Relaxed structures: amorphous SiO2/HfO2 with an oxide layer of 75% Th and 25% Zr

Each slab has the added oxide between SiO2 below and HfO2 above. Learned potentials melted, quenched and relaxed it. DFT then relaxed only its middle, for up to 12 steps.

A slab (Hf24O112Si24Th6Zr2), relaxed in r2SCAN:
168
Lattice="10.5 0 0 0 10.5 0 0 0 29" pbc="T T F"
O 3.003 5.303 5.035
O 2.218 7.992 5.069
O 0.328 6.162 5.268
O 0.389 10.054 5.306
O 3.007 0.001 5.598
O 3.948 2.685 5.589
Si 1.937 6.441 5.573
O 8.006 0.011 5.726
O 5.602 4.932 5.815
O 9.13 8.247 5.795
Si 1.809 9.397 5.831
Si 4.059 4.326 5.881
O 8.254 5.712 6.033
Si 9.542 6.713 6.146
Si 9.46 9.825 6.089
Si 3.913 1.186 6.308
O 5.473 0.71 6.464
Si 6.841 5.403 6.813
Si 6.946 0.243 6.97
O 2.064 6.485 7.199
O 3.537 4.511 7.362
O 1.465 8.93 7.394
O 6.519 6.773 7.636
O 9.767 10.467 7.579
O 10.076 6.903 7.673
O 3.166 1.264 7.753
O 6.835 9.361 7.84
O 7.665 1.368 7.921
O 7.048 4.171 7.868
Si 1.074 7.456 8.034
Si 9.141 1.09 8.595
Si 6.793 7.977 8.695
O 10.055 2.446 8.831
Si 2.867 4.462 8.824
O 1.208 4.482 8.913
Si 3.172 1.446 9.332
O 3.329 3.062 9.546
Si 7.424 4.201 9.508
Si 10.388 3.813 9.566
O 9.032 4.7 9.616
O 3.332 5.79 9.627
O 1.171 7.246 9.608
O 8.042 7.65 9.724
O 5.632 8.447 9.744
O 1.745 0.999 9.944
O 4.305 0.468 9.982
O 3.212 8.556 10.024
O 9.497 0.584 10.12
O 7.47 2.767 10.294
O 6.306 5.073 10.315
Si 2.618 7.103 10.328
Si 4.533 9.385 10.481
Si 0.354 1.316 10.735
O 0.424 3.043 10.943
Si 8.476 7.846 11.317
O 9.977 8.375 11.619
O 4.088 4.159 11.847
Si 5.559 4.868 11.827
Si 7.442 2.544 11.948
O 2.547 6.717 11.879
O 7.469 8.952 11.938
O 4.588 9.478 12.085
O 0.57 0.632 12.161
O 6.904 1.037 12.232
O 8.444 6.442 12.193
O 6.523 3.741 12.532
Th 2.024 4.537 12.537
O 8.905 2.63 12.601
O 5.379 6.298 12.561
O 2.14 9.103 12.84
Si 7.432 10.178 12.998
Th 2.919 0.679 13.24
Zr 0.239 9.001 13.351
O 1.495 2.61 13.494
O 0.26 5.699 13.574
O 8.968 10.401 13.608
Si 9.152 6.161 13.657
Th 3.984 7.669 13.675
Hf 10.127 1.711 13.858
O 6.436 9.838 14.204
O 4.213 2.213 14.443
O 3.034 5.408 14.411
O 9.328 7.655 14.446
O 8.493 4.997 14.528
O 0.936 0.199 14.585
O 3.497 10.057 15.094
O 1.462 7.988 15.157
O 7.211 2.13 15.477
O 9.926 2.545 15.594
Hf 4.019 3.779 15.601
O 4.966 7.328 15.639
O 5.87 4.8 15.809
Th 5.641 0.637 15.893
Zr 8.001 3.791 16.111
Th 0.948 5.869 16.057
O 2.065 3.743 16.204
O 7.611 6.711 16.29
Hf 1.639 9.692 16.282
Si 6.051 6.344 16.372
Hf 8.619 8.412 16.543
O 10.122 9.881 16.907
O 6.877 9.337 16.974
O 4.67 2.653 17.077
Hf 0.753 2.518 17.212
O 9.781 4.465 17.163
O 10.112 7.199 17.34
O 1.958 0.888 17.502
O 2.576 5.991 17.675
O 2.681 8.931 17.796
O 5.664 6.433 17.919
O 6.037 0.83 18.111
O 9.624 1.929 18.247
O 7.277 3.556 18.241
Hf 4.034 7.416 18.321
O 8.489 8.828 18.762
O 1.076 3.621 18.86
Hf 5.503 2.609 18.951
Hf 6.595 9.72 19.049
Hf 9.773 0.11 19.061
O 4.728 9.052 19.263
O 4.138 3.849 19.431
Th 9.247 4.035 19.404
Hf 9.907 7.453 19.371
Hf 2.597 10.386 19.357
Hf 2.53 4.884 19.482
O 0.624 9.071 19.465
O 4.128 1.109 19.826
O 8.378 6.097 19.754
O 7.922 0.584 19.895
O 0.956 0.968 19.913
O 0.741 6.029 19.885
O 3.889 6.394 19.92
O 2.595 2.487 21.508
O 6.092 2.488 21.504
O 9.593 2.489 21.505
O 2.595 7.735 21.491
O 6.098 7.738 21.49
O 9.601 7.735 21.489
O 2.598 5.205 21.691
O 6.096 5.208 21.683
O 9.597 5.208 21.689
O 2.596 10.46 21.695
O 6.095 10.462 21.699
O 9.598 10.462 21.693
Hf 0.847 1.076 21.987
Hf 4.346 1.077 21.991
Hf 7.847 1.077 21.988
Hf 0.848 6.323 21.971
Hf 4.347 6.324 21.97
Hf 7.847 6.326 21.969
Hf 2.597 3.74 23.089
Hf 6.096 3.744 23.084
Hf 9.595 3.741 23.087
Hf 2.596 8.984 23.079
Hf 6.097 8.986 23.081
Hf 9.598 8.984 23.076
O 0.846 7.687 23.447
O 4.35 7.692 23.442
O 7.849 7.693 23.442
O 0.842 2.442 23.462
O 4.348 2.445 23.465
O 7.844 2.447 23.46
O 0.847 4.885 23.505
O 4.348 4.889 23.505
O 7.843 4.891 23.503
O 0.846 10.129 23.509
O 4.343 10.133 23.514
O 7.849 10.133 23.509

A slab (Hf24O112Si24Th6Zr2), relaxed in r2SCAN:
168
Lattice="10.5 0 0 0 10.5 0 0 0 29" pbc="T T F"
O 2.867 2.865 5.117
O 5.545 3.432 5.083
O 0.218 3.483 5.079
O 0.972 0.906 5.215
O 7.656 1.917 5.152
O 0.403 8.743 5.272
O 8.999 10.304 5.272
O 10.279 6.094 5.389
O 8.203 4.44 5.488
Si 1.363 2.436 5.606
Si 7.058 3.302 5.7
Si 9.795 4.607 5.839
O 2.228 7.192 5.802
Si 0.024 10.211 5.793
Si 7.805 0.562 6.017
Si 4.264 2.882 5.963
Si 0.621 7.326 6.012
O 6.435 10.212 6.013
O 4.045 9.175 6.262
O 4.459 1.349 6.492
Si 3.308 7.849 6.811
Si 5.028 10.358 6.795
O 4.31 6.599 7.1
O 1.403 2.57 7.227
O 4.238 3.925 7.22
O 6.815 3.069 7.271
O 0.079 10.281 7.431
O 10.083 4.404 7.451
O 8.265 0.832 7.562
O 2.075 5.135 7.632
O 0.199 7.421 7.597
Si 3.682 5.298 7.854
Si 1.043 3.939 8.027
O 2.537 8.238 8.199
O 5.268 10.115 8.374
Si 9.358 0.05 8.483
Si 6.863 3.289 8.831
Si 1.12 7.861 8.876
O 8.64 9.195 8.914
O 6.168 4.738 9.226
O 8.309 3.805 9.441
O 3.846 5.586 9.446
O 8.165 6.591 9.356
O 9.959 1.081 9.616
O 6.206 2.032 9.566
O 0.766 3.494 9.56
Si 5.167 9.299 9.825
Si 7.577 5.207 9.939
O 1.608 6.724 9.931
Si 8.077 8.101 9.949
O 0.56 8.958 9.937
O 4.032 8.177 10.173
O 6.544 8.514 10.162
Si 3.189 6.77 10.348
Si 0.197 2.277 10.523
O 5.038 0.03 10.857
Si 5.541 1.562 10.969
O 4.237 2.51 11.238
O 1.598 1.933 11.339
O 8.988 8.145 11.288
O 7.39 5.222 11.531
Si 0.007 8.795 11.504
O 9.604 2.638 11.67
O 3.265 6.314 11.893
O 6.631 1.707 12.137
O 10.201 10.251 12.12
Si 2.961 2.084 12.189
O 0.931 8.009 12.539
Th 5.171 5.262 12.79
O 0.449 5.339 12.893
O 6.048 7.3 12.91
O 3.279 0.723 12.971
Th 8.46 0.723 12.958
Th 9.009 4.519 13.114
O 3.097 3.338 13.298
Zr 1.903 6.518 13.626
O 8.493 6.816 14.016
Si 7.117 7.689 14.038
O 6.671 4.451 14.147
O 7.729 9.235 14.091
O 9.341 2.05 14.386
O 3.882 5.929 14.467
O 2.999 8.347 14.478
Zr 2.699 10.301 14.643
Si 2.67 3.342 14.909
O 1.949 1.899 15.14
O 1.722 4.625 15.091
O 0.757 10.14 15.106
O 9.019 4.487 15.358
O 0.867 6.963 15.386
O 6.346 7.304 15.495
Th 9.73 8.5 15.559
Hf 0.05 1.546 15.967
O 3.906 3.43 15.952
O 3.913 10.191 16.215
Th 7.109 5.019 16.337
Hf 0.138 5.156 16.303
Th 4.15 7.554 16.284
O 9.106 0.094 16.489
O 8.987 6.69 16.705
O 0.236 3.275 16.832
O 6.298 3.178 17.79
O 5.073 5.527 17.794
Hf 4.295 3.565 17.873
O 2.726 8.522 17.872
O 0.552 1.039 17.966
O 5.359 8.707 18.019
O 0 8.589 18.128
O 0.333 5.662 18.209
Hf 3.954 10.142 18.274
O 4.442 1.601 18.378
O 7.877 5.242 18.476
Hf 9.336 10.412 18.499
O 8.069 8.809 18.61
Hf 9.124 6.963 18.766
O 7.909 1.123 19.132
O 2.564 3.535 19.063
Hf 6.18 1.813 19.538
Hf 1.51 8.472 19.568
Hf 1.283 1.715 19.698
Hf 6.295 5.442 19.715
Hf 6.421 8.588 19.744
O 2.499 10.421 19.68
Hf 1.408 5.112 19.772
O 2.476 6.757 19.799
O 5.388 10.421 20.073
O 10.439 0.095 20.223
O 0.197 3.391 20.217
O 5.333 3.623 20.152
O 5.173 7.028 20.196
O 7.644 6.958 20.175
O 10.478 7.023 20.265
O 1.178 1.741 21.839
O 6.427 1.741 21.837
O 1.179 5.242 21.84
O 6.429 5.243 21.84
O 1.179 8.741 21.839
O 6.429 8.741 21.84
O 3.9 1.739 22.034
O 9.15 1.739 22.033
O 3.9 5.238 22.035
O 9.151 5.238 22.035
O 3.901 8.737 22.035
O 9.15 8.738 22.035
Hf 5.014 3.488 22.323
Hf 10.265 3.488 22.323
Hf 5.015 6.988 22.324
Hf 10.264 6.989 22.323
Hf 5.013 10.488 22.322
Hf 10.264 10.489 22.322
Hf 2.428 1.737 23.423
Hf 7.677 1.737 23.423
Hf 2.428 5.237 23.425
Hf 7.679 5.237 23.424
Hf 2.429 8.735 23.424
Hf 7.678 8.736 23.423
O 1.132 3.491 23.797
O 3.574 3.487 23.848
O 6.383 3.491 23.795
O 8.824 3.487 23.847
O 1.132 6.992 23.799
O 3.573 6.984 23.848
O 6.382 6.991 23.798
O 8.823 6.986 23.847
O 1.133 10.491 23.796
O 3.574 10.487 23.845
O 6.382 10.492 23.796
O 8.824 10.486 23.846

A slab (Hf24O112Si24Th6Zr2), relaxed in r2SCAN:
168
Lattice="10.5 0 0 0 10.5 0 0 0 29" pbc="T T F"
O 1.528 5.65 5.003
O 10.086 7.745 5.103
O 4.692 8.739 5.144
O 2.357 2.89 5.205
O 7.409 8.107 5.191
O 2.846 0.21 5.252
O 0.362 1.265 5.278
O 3.949 4.829 5.628
O 2.122 8.178 5.623
Si 0.961 7.053 5.685
O 8.904 10.155 5.672
Si 1.901 1.433 5.766
Si 2.369 4.428 5.758
Si 8.849 8.543 5.824
O 8.444 2.309 5.904
O 6.804 4.389 5.917
Si 3.306 9.261 5.851
Si 5.981 8.136 5.954
Si 9.491 1.085 6.124
Si 5.364 5.053 6.398
O 5.612 6.641 6.438
Si 8.04 3.655 6.727
O 9.398 4.539 6.979
O 1.598 4.3 7.214
O 0.579 6.617 7.202
O 6.166 9.104 7.262
O 1.927 1.31 7.399
O 8.875 8.168 7.398
O 3.611 9.394 7.45
O 9.86 1.13 7.711
Si 0.256 5.11 7.717
O 5.057 4.369 7.829
O 7.438 3.297 8.204
Si 4.966 9.235 8.341
Si 0.757 1.27 8.516
Si 9.272 7.344 8.804
Si 6.115 3.897 8.948
O 9.993 5.797 9.045
O 1.174 10.374 9.243
O 5.004 0.045 9.288
O 5.213 7.884 9.316
O 7.796 7.226 9.408
O 0.284 2.248 9.742
O 5.509 2.634 9.68
O 6.249 5.25 9.819
O 10.102 8.349 9.761
Si 6.351 6.892 10.03
Si 4.934 1.289 10.315
Si 0.466 9.536 10.414
O 3.443 1.689 10.788
O 8.203 1.855 10.803
Si 9.797 1.718 10.964
O 10.033 0.115 11.238
O 1.527 8.947 11.458
O 5.851 0.959 11.633
O 6.461 6.963 11.631
O 2.164 3.733 11.892
Si 7.123 1.939 12.062
O 6.687 3.482 12.147
O 1.566 6.473 12.113
Si 2.961 2.325 12.22
O 10.203 2.623 12.225
Si 1.851 5.043 12.81
Zr 7.059 5.39 12.827
Si 1.459 7.989 12.758
O 2.33 1.055 13.009
O 4.15 2.685 13.285
O 7.758 1.234 13.404
Si 9.921 3.388 13.596
O 0.41 4.706 13.614
O 0.088 8.134 13.628
O 2.741 8.392 13.711
O 8.455 3.958 13.877
O 2.93 5.269 13.929
O 5.697 5.467 14.108
O 8.121 6.654 14.162
Th 8.597 9.557 14.178
Th 4.006 0.55 14.448
O 6.62 9.097 14.73
O 10.236 2.405 14.846
Th 4.108 4.024 15.294
O 5.594 1.941 15.395
Si 2.944 8.112 15.352
O 2.804 1.986 15.614
Th 10.303 6.343 15.571
O 4.388 7.459 15.582
Th 7.665 2.568 15.776
Th 6.531 7.027 15.805
O 1.744 7.235 15.921
O 8.829 0.365 15.997
O 2.848 9.649 15.967
O 8.982 8.196 16.134
Zr 1.06 2.506 16.366
O 1.915 4.355 16.378
O 5.998 4.567 16.422
O 9.176 4.558 16.397
Hf 8.873 9.565 17.697
O 0.98 1.044 17.771
O 6.994 8.492 17.794
O 7.546 3.216 18.024
O 3.924 3.423 18.019
O 0.369 8.995 18.041
O 7.32 0.511 18.137
O 4.019 0.658 18.14
O 0.278 6.064 18.062
O 3.981 8.65 18.143
O 0.386 3.438 18.167
O 3.962 5.872 18.167
O 7.397 5.886 18.154
Hf 2.255 9.86 18.258
Hf 5.671 4.559 18.461
Hf 9.146 4.63 18.489
Hf 2.224 4.666 18.456
Hf 5.593 9.852 18.588
O 8.97 8.43 19.507
Hf 7.534 1.894 19.65
Hf 3.932 2.027 19.616
Hf 3.878 7.273 19.644
Hf 0.316 7.451 19.567
Hf 0.434 1.946 19.651
Hf 7.337 7.255 19.657
O 5.732 3.079 19.821
O 2.122 8.417 19.753
O 2.204 3.167 19.853
O 9.176 3.174 19.936
O 2.157 0.593 20.036
O 9.284 0.653 19.959
O 5.663 8.42 20.017
O 2.123 5.934 20.055
O 5.665 5.864 20.096
O 9.152 5.954 20.105
O 5.679 0.624 20.152
O 3.922 7.038 21.75
O 0.42 1.789 21.753
O 3.921 1.788 21.755
O 7.423 1.791 21.754
O 0.423 7.038 21.752
O 7.421 7.04 21.752
O 0.426 4.512 21.948
O 3.924 4.511 21.949
O 7.424 4.513 21.948
O 7.424 9.764 21.949
O 0.428 9.763 21.95
O 3.924 9.761 21.95
Hf 2.176 0.377 22.24
Hf 5.674 0.377 22.239
Hf 9.176 0.377 22.237
Hf 2.174 5.626 22.236
Hf 5.674 5.627 22.236
Hf 9.175 5.627 22.235
Hf 0.424 3.04 23.337
Hf 3.924 3.041 23.339
Hf 7.425 3.041 23.337
Hf 0.425 8.29 23.337
Hf 3.924 8.289 23.337
Hf 7.423 8.291 23.336
O 2.172 1.749 23.709
O 5.674 1.748 23.709
O 9.174 1.744 23.709
O 2.176 6.998 23.706
O 5.672 6.997 23.707
O 9.173 6.995 23.707
O 2.174 4.189 23.766
O 5.675 4.189 23.763
O 9.174 4.186 23.76
O 2.175 9.438 23.768
O 5.674 9.438 23.765
O 9.175 9.435 23.76

A slab (Hf24O112Si24Th6Zr2), relaxed in r2SCAN:
168
Lattice="10.5 0 0 0 10.5 0 0 0 30" pbc="T T F"
O 2.196 9.582 5.391
O 3.457 1.497 5.531
O 4.907 9.695 5.55
O 2.229 6.995 5.676
O 3.56 4.339 5.774
O 10.252 8.343 5.907
Si 3.481 10.419 5.962
Si 1.383 8.343 6.11
O 7.583 8.795 6.162
Si 2.72 5.62 6.44
Si 3.714 2.834 6.46
Si 6.082 9.27 6.626
O 9.355 0.16 6.747
O 10.402 2.577 6.671
O 1.267 4.969 6.761
Si 9.071 9.065 6.818
O 5.261 2.635 6.981
O 6.335 0.138 7.442
Si 0.986 3.529 7.435
Si 9.438 1.567 7.527
O 5.471 8.047 7.49
O 2.467 2.821 7.558
O 3.37 10.364 7.602
O 7.912 2.169 7.68
O 3.667 6.087 7.687
O 1.453 8.596 7.716
Si 6.341 1.71 7.797
O 9.073 8.654 8.406
Si 4.519 7.212 8.499
Si 2.511 9.425 8.62
O 0.241 3.894 8.808
O 10.253 1.353 8.921
O 9.43 6.233 9.147
O 3.45 8.221 9.21
O 5.796 1.746 9.315
O 5.368 6.474 9.636
Si 9.609 7.765 9.611
O 1.951 0.03 9.669
Si 10.153 4.96 9.906
O 0.627 8.189 10.09
Si 0.636 0.808 10.17
Si 5.545 1.286 10.837
O 9.323 3.878 10.831
O 5.142 10.223 11.042
O 0.947 2.17 11.062
O 0.573 5.682 11.105
O 8.992 8.147 11.09
Si 4.903 6.291 11.18
O 10.394 10.383 11.266
O 3.673 5.276 11.373
O 6.988 1.503 11.549
O 4.452 2.244 11.528
Si 10.485 8.778 11.512
Si 10.207 2.934 11.829
O 4.553 7.725 11.81
O 6.204 5.661 11.929
Si 4.891 9.233 12.321
Th 3.139 3.545 12.633
O 9.271 1.961 12.672
O 0.536 3.897 12.848
Si 0.467 5.571 12.752
O 0.69 8.279 12.836
Si 7.652 2.084 12.866
O 7.398 3.678 13.099
O 3.585 9.638 13.187
Si 6.366 4.883 13.31
O 6.219 9.161 13.269
O 9.531 6.004 13.36
O 1.723 5.831 13.76
O 4.964 4.457 14.036
O 2.433 2.083 14.061
O 7.247 1.407 14.24
O 7.066 5.863 14.439
Th 2.433 8.209 14.388
Si 8.642 6.331 14.691
O 4.583 7.328 14.927
O 8.549 7.915 14.982
Zr 6.567 8.901 15.175
O 1.139 10.148 15.213
O 10.475 2.943 15.611
Zr 1.573 1.626 15.71
O 9.153 5.448 15.927
O 5.162 10.155 15.86
O 0.792 7.47 16.008
O 8.022 10.206 16.016
Th 8.203 1.976 16.138
Th 5.043 5.72 16.22
Th 0.81 4.984 16.313
Th 10.024 9.268 16.423
O 2.516 3.292 16.628
O 2.884 6.01 16.804
O 6.45 7.469 16.801
O 3.131 8.802 16.912
O 6.407 2.811 17.023
Si 4.139 10.069 17.081
O 3.179 0.897 17.198
O 10.314 1.047 17.306
Hf 2.547 7.364 18.23
O 5.067 9.633 18.408
Hf 2.954 2.682 18.52
O 0.738 6.251 18.47
O 8.036 1.234 18.585
O 0.952 3.725 18.565
O 4.61 4.104 18.565
O 4.597 6.848 18.593
O 0.891 8.832 18.64
O 8.338 8.937 18.65
O 8.192 6.435 18.737
O 8.362 3.651 18.767
Hf 6.502 7.695 18.823
Hf 9.989 2.261 19.038
Hf 6.387 2.517 19.02
Hf 9.807 7.508 19.281
O 1.599 1.393 19.437
O 4.484 1.63 19.362
O 2.691 6.335 20.115
Hf 1.099 4.966 20.22
Hf 8.115 5.012 20.229
Hf 4.512 5.301 20.162
Hf 1.111 10.165 20.216
Hf 8.125 10.338 20.158
O 6.344 6.233 20.309
Hf 4.816 10.387 20.271
O 9.85 0.859 20.436
O 6.522 1.002 20.54
O 2.859 3.783 20.573
O 6.394 8.956 20.574
O 2.965 9.372 20.56
O 9.976 3.616 20.728
O 6.408 3.757 20.653
O 9.886 6.148 20.69
O 9.886 8.907 20.747
O 1.153 4.878 22.349
O 8.155 4.878 22.35
O 1.153 10.126 22.332
O 4.65 10.125 22.331
O 8.152 10.125 22.333
O 4.652 4.876 22.351
O 1.155 2.355 22.54
O 4.657 2.352 22.54
O 8.156 2.354 22.541
O 1.153 7.599 22.532
O 4.654 7.6 22.534
O 8.154 7.599 22.533
Hf 2.906 3.468 22.836
Hf 6.405 3.468 22.837
Hf 9.905 3.47 22.836
Hf 2.904 8.717 22.816
Hf 6.405 8.716 22.816
Hf 9.905 8.715 22.816
Hf 1.155 0.88 23.919
Hf 4.655 0.878 23.919
Hf 8.156 0.88 23.92
Hf 1.154 6.136 23.929
Hf 4.654 6.137 23.93
Hf 8.154 6.136 23.93
O 2.902 4.844 24.305
O 6.404 4.844 24.304
O 9.903 4.844 24.305
O 2.903 7.286 24.349
O 2.905 10.091 24.284
O 6.403 10.091 24.283
O 9.907 10.089 24.284
O 2.906 2.03 24.356
O 6.407 2.029 24.358
O 9.905 2.028 24.358
O 6.404 7.286 24.351
O 9.904 7.285 24.351

A slab (Hf24O112Si24Th6Zr2), relaxed in r2SCAN:
168
Lattice="10.5 0 0 0 10.5 0 0 0 30" pbc="T T F"
O 2.8 1.732 5.351
O 3.78 4.45 5.444
O 2.109 9.531 5.584
O 5.702 6.305 5.699
O 2.849 6.98 5.776
Si 3.501 2.99 6.133
Si 4.111 5.93 6.095
O 8.087 7.658 6.169
Si 2.239 0.499 6.282
Si 1.842 8.138 6.425
O 0.204 7.961 6.482
O 4.866 2.257 6.623
O 8.111 5.045 6.572
Si 7.133 6.383 6.571
O 0.777 1.049 6.708
O 9.102 10.183 6.687
Si 9.228 8.556 6.939
O 8.94 2.442 6.996
Si 9.775 1.052 7.296
O 2.535 3.349 7.398
O 3.264 0.193 7.563
Si 8.142 3.76 7.597
O 4.159 5.885 7.719
O 6.579 3.515 7.875
O 2.259 8.384 7.994
Si 5.511 2.351 8.098
O 6.653 6.576 8.114
O 4.837 8.443 8.127
O 8.918 8.432 8.529
Si 3.508 9.333 8.457
Si 5.133 6.892 8.562
O 6.283 1.079 8.743
O 9.939 0.973 8.916
Si 2.794 3.078 8.967
O 8.663 4.085 9.108
O 4.367 2.756 9.166
O 1.754 1.994 9.504
O 2.562 4.391 9.895
O 3.585 9.721 10.009
Si 0.445 1.312 10.14
Si 8.54 8.647 10.065
O 5.039 6.739 10.157
Si 6.813 0.858 10.266
O 7.842 10.101 10.329
Si 7.911 3.836 10.546
O 6.702 4.891 10.622
O 7.406 2.296 10.7
O 7.575 7.486 10.666
O 1.409 6.497 10.767
O 9.975 8.519 10.775
O 1.018 0.064 10.961
Si 6.381 6.421 11.037
O 5.554 0.53 11.232
Si 2.016 5.073 11.244
O 10.131 2.104 11.265
Si 4.358 9.964 11.418
Si 0.47 7.534 11.595
O 8.835 4.187 11.825
O 0.952 4.15 12.005
O 4.828 8.655 12.162
Si 10.118 3.317 12.344
O 3.206 0.09 12.438
O 1.54 8.51 12.351
Si 1.615 10.121 12.375
O 3.129 5.247 12.455
O 6.249 6.521 12.632
O 10.018 6.723 12.555
O 3.535 2.693 13.469
O 1.077 0.221 13.766
Si 3.342 4.259 13.793
O 10.04 2.914 13.891
Th 8.28 6.921 13.857
Th 4.442 7.464 13.999
O 4.632 5.016 14.46
O 7.95 4.821 14.648
O 8.38 9.084 14.598
O 2.375 7.402 14.758
Th 3.326 1.004 14.918
O 2.158 4.357 14.949
O 10.242 6.46 15.117
O 4.784 9.705 15.216
O 6.328 7.191 15.316
Th 9.888 10.478 15.5
Si 1.054 7.275 15.66
Th 9.982 4.244 15.831
O 0.548 8.731 16.145
O 4.174 2.734 16.221
Th 6.306 4.663 16.171
O 1.468 0.98 16.364
Zr 6.724 8.983 16.419
O 7.886 0.171 16.645
O 8.909 2.488 16.743
Hf 2.936 4.299 16.858
O 1.475 6.242 16.898
O 4.497 5.711 17.049
O 8.202 5.277 17.117
O 8.23 8.005 17.222
O 1.101 3.428 17.326
O 5.696 8.385 18.138
Hf 8.052 1.547 18.241
Zr 1.39 1.611 18.281
O 6.317 3.003 18.294
O 3.179 2.885 18.533
O 3.099 0.389 18.612
O 6.337 0.393 18.612
O 9.97 0.603 18.573
Hf 8.415 6.675 18.64
O 10.073 5.355 18.694
O 2.895 5.348 18.785
O 6.463 5.84 18.887
Hf 1.217 6.591 18.879
Hf 4.596 6.792 18.932
Hf 4.776 1.664 18.953
O 2.724 7.948 19.014
O 10.328 7.965 19.191
O 8.372 2.978 19.806
O 8.007 8.279 20.008
O 1.112 2.893 20.084
Hf 6.554 4.213 20.091
Hf 6.386 9.399 20.066
Hf 9.764 9.652 20.112
Hf 9.973 4.099 20.242
Hf 3.082 9.544 20.155
Hf 2.966 4.023 20.255
O 4.828 2.976 20.456
O 4.755 8.245 20.474
O 4.699 0.322 20.613
O 8.122 0.263 20.589
O 8.265 5.415 20.648
O 4.649 5.471 20.61
O 1.201 10.356 20.565
O 1.234 5.497 20.682
O 2.951 4.308 22.281
O 6.451 4.306 22.283
O 9.951 4.308 22.285
O 2.952 9.556 22.282
O 6.451 9.557 22.283
O 9.95 9.558 22.281
O 2.952 1.583 22.477
O 6.452 1.584 22.479
O 9.951 1.585 22.479
O 2.952 6.834 22.479
O 6.453 6.833 22.479
O 9.953 6.836 22.475
Hf 1.2 0.472 22.764
Hf 4.702 0.471 22.766
Hf 8.2 0.473 22.766
Hf 1.201 5.722 22.767
Hf 4.702 5.722 22.767
Hf 8.202 5.721 22.766
Hf 2.952 3.057 23.865
Hf 6.452 3.059 23.867
Hf 9.952 3.057 23.867
Hf 2.952 8.308 23.866
Hf 6.453 8.306 23.866
Hf 9.952 8.307 23.865
O 1.205 4.352 24.239
O 4.698 4.352 24.24
O 8.198 4.353 24.241
O 1.2 9.602 24.237
O 4.701 9.602 24.239
O 8.2 9.602 24.239
O 1.201 1.911 24.289
O 4.701 1.911 24.291
O 8.202 1.913 24.291
O 1.2 7.161 24.291
O 4.702 7.161 24.291
O 8.204 7.161 24.291
